Relaxed structures: Pm-3m SrMnO3(100) on I4/mmm Ba4As2O(001)

1 cell of SrMnO3(100) on 1 of Ba4As2O(001), with [01-1] along [010]; the film is strained by −4.1% and −4.1% in the plane and +3.4% along its normal. The learned potential PET-MAD placed the film on the substrate, for up to three pairs of terminations. DFT then relaxed up to 6 Å on each side of the interface, with the rest of the substrate held and the rest of the film rigid, and the same atoms of each slab alone.

The interface (6 As, 12 Ba, 12 Mn, 39 O and 12 Sr atoms), relaxed in r2SCAN+rVV10:
81
Lattice="5.1361 0 0 0 5.1361 0 0 0 61.44" pbc="T T F"
Ba 0.001 0.014 6.706
As 2.565 2.566 7.438
O 0.003 0.004 9.27
Ba 2.565 0.003 9.681
Ba 5.133 2.574 9.685
As 2.568 2.568 12.175
Ba 0 0 12.854
Ba 2.568 2.568 15.435
As 0 0 16.114
Ba 2.568 0 18.455
Ba 0 2.568 18.455
O 2.568 2.568 18.455
As 0 0 20.797
Ba 2.568 2.568 21.475
Ba 0 0 24.057
As 2.568 2.568 24.735
O 5.132 5.109 26.666
Ba 5.128 2.543 27.047
Ba 2.561 5.124 27.054
As 2.562 2.548 29.253
Ba 5.108 4.895 30.512
O 1.382 1.171 32.471
O 3.685 3.405 32.471
O 1.055 3.743 32.539
O 4.005 0.836 32.558
Mn 2.532 4.854 32.655
Mn 5.1 2.292 32.756
Sr 2.535 2.277 34.56
O 5.106 2.284 34.577
Sr 5.101 4.85 34.615
O 2.532 4.843 34.711
O 1.065 0.818 36.599
O 3.644 1.178 36.587
O 1.427 3.371 36.592
O 4.004 3.733 36.6
Mn 2.534 4.843 36.586
Mn 5.103 2.276 36.67
Sr 2.535 2.274 38.572
O 5.104 2.274 38.572
O 2.535 4.842 38.572
Sr 5.103 4.842 38.572
O 1.25 0.989 40.531
O 3.819 0.991 40.53
Mn 5.103 2.274 40.531
O 1.251 3.559 40.53
O 3.818 3.557 40.531
Mn 2.535 4.843 40.531
Sr 2.535 2.274 42.489
O 5.104 2.274 42.489
O 2.535 4.842 42.489
Sr 5.103 4.842 42.489
O 1.25 0.989 44.447
O 3.819 0.991 44.447
Mn 5.103 2.274 44.447
O 1.251 3.559 44.447
O 3.818 3.557 44.447
Mn 2.535 4.843 44.447
Sr 2.535 2.274 46.405
O 5.104 2.274 46.406
O 2.535 4.842 46.406
Sr 5.103 4.842 46.405
O 1.25 0.989 48.364
O 3.819 0.991 48.364
Mn 5.103 2.274 48.364
O 1.251 3.559 48.364
O 3.818 3.557 48.364
Mn 2.535 4.843 48.364
Sr 2.535 2.275 50.314
O 5.104 2.275 50.323
O 2.535 4.843 50.323
Sr 5.103 4.843 50.315
O 1.248 0.985 52.283
O 3.816 0.993 52.284
Mn 5.104 2.274 52.319
O 1.256 3.554 52.284
O 3.823 3.561 52.284
Mn 2.536 4.842 52.319
Sr 2.537 2.276 54.156
O 5.105 2.273 54.246
O 2.537 4.841 54.246
Sr 5.106 4.844 54.156

The strained slab of Pm-3m SrMnO3(100) alone (12 Mn, 36 O and 12 Sr atoms), relaxed in r2SCAN+rVV10:
60
Lattice="5.1361 0 0 0 5.1361 0 0 0 35.84" pbc="T T F"
O 3.878 0.468 7.172
O 1.311 0.73 7.173
O 3.618 3.035 7.173
O 1.051 3.297 7.173
Mn 5.032 1.883 7.305
Mn 2.464 4.451 7.305
Sr 2.464 1.883 9.08
Sr 5.033 4.451 9.08
O 5.032 1.883 9.153
O 2.465 4.451 9.153
O 1.004 0.423 11.119
O 3.572 0.775 11.12
Mn 5.032 1.883 11.147
O 1.356 2.992 11.119
O 3.924 3.343 11.119
Mn 2.464 4.451 11.147
Sr 2.464 1.883 13.083
O 5.032 1.884 13.083
O 2.464 4.452 13.083
Sr 5.032 4.452 13.083
O 1.179 0.598 15.041
O 3.747 0.601 15.041
Mn 5.032 1.884 15.041
O 1.179 3.169 15.041
O 3.747 3.166 15.041
Mn 2.464 4.452 15.041
Sr 2.464 1.883 17
O 5.032 1.884 17
O 2.464 4.452 17
Sr 5.032 4.452 17
O 1.179 0.598 18.958
O 3.747 0.601 18.958
Mn 5.032 1.884 18.958
O 1.179 3.169 18.958
O 3.747 3.166 18.958
Mn 2.464 4.452 18.958
Sr 2.464 1.883 20.916
O 5.032 1.884 20.916
O 2.464 4.452 20.916
Sr 5.032 4.452 20.916
O 1.179 0.598 22.875
O 3.747 0.601 22.875
Mn 5.032 1.884 22.875
O 1.179 3.169 22.875
O 3.747 3.166 22.875
Mn 2.464 4.452 22.875
Sr 2.464 1.885 24.825
O 5.032 1.884 24.834
O 2.464 4.452 24.834
Sr 5.031 4.452 24.826
O 1.177 0.594 26.794
O 3.745 0.602 26.795
Mn 5.032 1.883 26.83
O 1.184 3.163 26.795
O 3.752 3.17 26.795
Mn 2.465 4.451 26.83
Sr 2.466 1.885 28.667
Sr 5.034 4.454 28.667
O 5.033 1.882 28.757
O 2.465 4.451 28.757

The interface (6 As, 12 Ba, 12 Mn, 39 O and 12 Sr atoms), relaxed in r2SCAN+rVV10:
81
Lattice="5.1361 0 0 0 5.1361 0 0 0 61.44" pbc="T T F"
Ba 0.001 0.014 6.665
As 2.565 2.566 7.398
O 0.003 0.004 9.229
Ba 2.565 0.003 9.641
Ba 5.133 2.574 9.645
As 2.568 2.568 12.135
Ba 0 0 12.813
Ba 2.568 2.568 15.395
As 0 0 16.073
Ba 2.568 0 18.415
Ba 0 2.568 18.415
O 2.568 2.568 18.415
As 0 0 20.756
Ba 2.568 2.568 21.434
Ba 0 0 24.016
As 2.568 2.568 24.695
O 5.125 0.026 26.772
Ba 0.002 2.585 27.029
Ba 2.559 5.116 27.047
As 2.564 2.543 29.465
Ba 5.064 0.203 30.126
O 4.997 0.365 32.633
Sr 2.43 0.423 33.043
Sr 4.981 2.942 33.054
O 2.407 2.99 33.083
O 1.295 1.497 34.931
O 3.876 1.855 34.933
Mn 2.406 2.976 34.927
O 3.516 4.444 34.949
Mn 4.978 0.397 35.032
O 0.93 4.075 34.954
O 4.973 0.408 36.918
Sr 2.404 0.404 36.99
O 2.405 2.969 36.98
Sr 4.971 2.971 36.992
Mn 4.973 0.403 38.91
O 1.12 1.688 38.91
O 3.687 1.686 38.91
Mn 2.405 2.971 38.91
O 1.119 4.254 38.91
O 3.688 4.256 38.91
Sr 2.404 0.403 40.868
O 4.973 0.403 40.868
O 2.405 2.971 40.868
Sr 4.972 2.971 40.868
Mn 4.973 0.403 42.827
O 1.12 1.688 42.827
O 3.687 1.686 42.827
Mn 2.405 2.971 42.827
O 1.119 4.254 42.827
O 3.688 4.256 42.827
Sr 2.404 0.403 44.785
O 4.973 0.403 44.785
O 2.405 2.971 44.785
Sr 4.972 2.971 44.785
Mn 4.973 0.403 46.744
O 1.12 1.688 46.743
O 3.687 1.686 46.744
Mn 2.405 2.971 46.744
O 1.119 4.254 46.744
O 3.688 4.256 46.743
Sr 2.404 0.403 48.702
O 4.973 0.403 48.702
O 2.405 2.971 48.702
Sr 4.972 2.971 48.702
Mn 4.973 0.403 50.672
O 1.29 1.518 50.685
O 3.857 1.855 50.684
Mn 2.405 2.97 50.672
O 0.952 4.085 50.686
O 3.521 4.423 50.684
Sr 2.405 0.403 52.712
O 4.972 0.403 52.659
O 2.407 2.97 52.66
Sr 4.974 2.972 52.716
Mn 4.973 0.403 54.577
Mn 2.407 2.971 54.577
O 3.495 1.492 54.699
O 0.931 1.879 54.702
O 3.884 4.061 54.703
O 1.313 4.446 54.695

The strained slab of Pm-3m SrMnO3(100) alone (12 Mn, 36 O and 12 Sr atoms), relaxed in r2SCAN+rVV10:
60
Lattice="5.1361 0 0 0 5.1361 0 0 0 35.84" pbc="T T F"
O 4.966 0.411 7.083
O 2.398 2.98 7.083
Sr 2.398 0.412 7.181
Sr 4.966 2.98 7.181
Mn 4.966 0.412 9.02
O 1.289 1.521 9.037
O 3.857 1.871 9.037
Mn 2.398 2.98 9.02
O 0.939 4.089 9.038
O 3.507 4.438 9.038
O 4.966 0.412 11.024
O 2.398 2.98 11.024
Sr 2.398 0.411 11.065
Sr 4.966 2.98 11.065
Mn 4.967 0.412 12.98
O 1.114 1.696 12.98
O 3.681 1.694 12.98
Mn 2.398 2.98 12.98
O 1.113 4.262 12.98
O 3.682 4.264 12.98
Sr 2.398 0.411 14.939
O 4.967 0.411 14.939
O 2.399 2.98 14.939
Sr 4.966 2.979 14.939
Mn 4.967 0.412 16.897
O 1.114 1.696 16.897
O 3.681 1.694 16.897
Mn 2.398 2.98 16.897
O 1.113 4.262 16.897
O 3.682 4.264 16.897
Sr 2.398 0.411 18.855
O 4.967 0.411 18.855
O 2.399 2.98 18.855
Sr 4.966 2.979 18.855
Mn 4.967 0.412 20.814
O 1.114 1.696 20.813
O 3.681 1.694 20.814
Mn 2.398 2.98 20.814
O 1.113 4.262 20.814
O 3.682 4.264 20.813
Sr 2.398 0.411 22.772
O 4.967 0.411 22.772
O 2.399 2.98 22.772
Sr 4.966 2.979 22.772
Mn 4.967 0.411 24.743
Mn 2.399 2.978 24.743
O 1.284 1.526 24.755
O 3.851 1.863 24.755
O 0.946 4.094 24.756
O 3.515 4.431 24.754
O 4.966 0.411 26.729
O 2.401 2.978 26.731
Sr 2.399 0.411 26.782
Sr 4.968 2.98 26.787
Mn 4.968 0.411 28.647
Mn 2.401 2.979 28.648
O 3.489 1.5 28.77
O 0.925 1.887 28.772
O 3.878 4.069 28.773
O 1.307 4.454 28.766
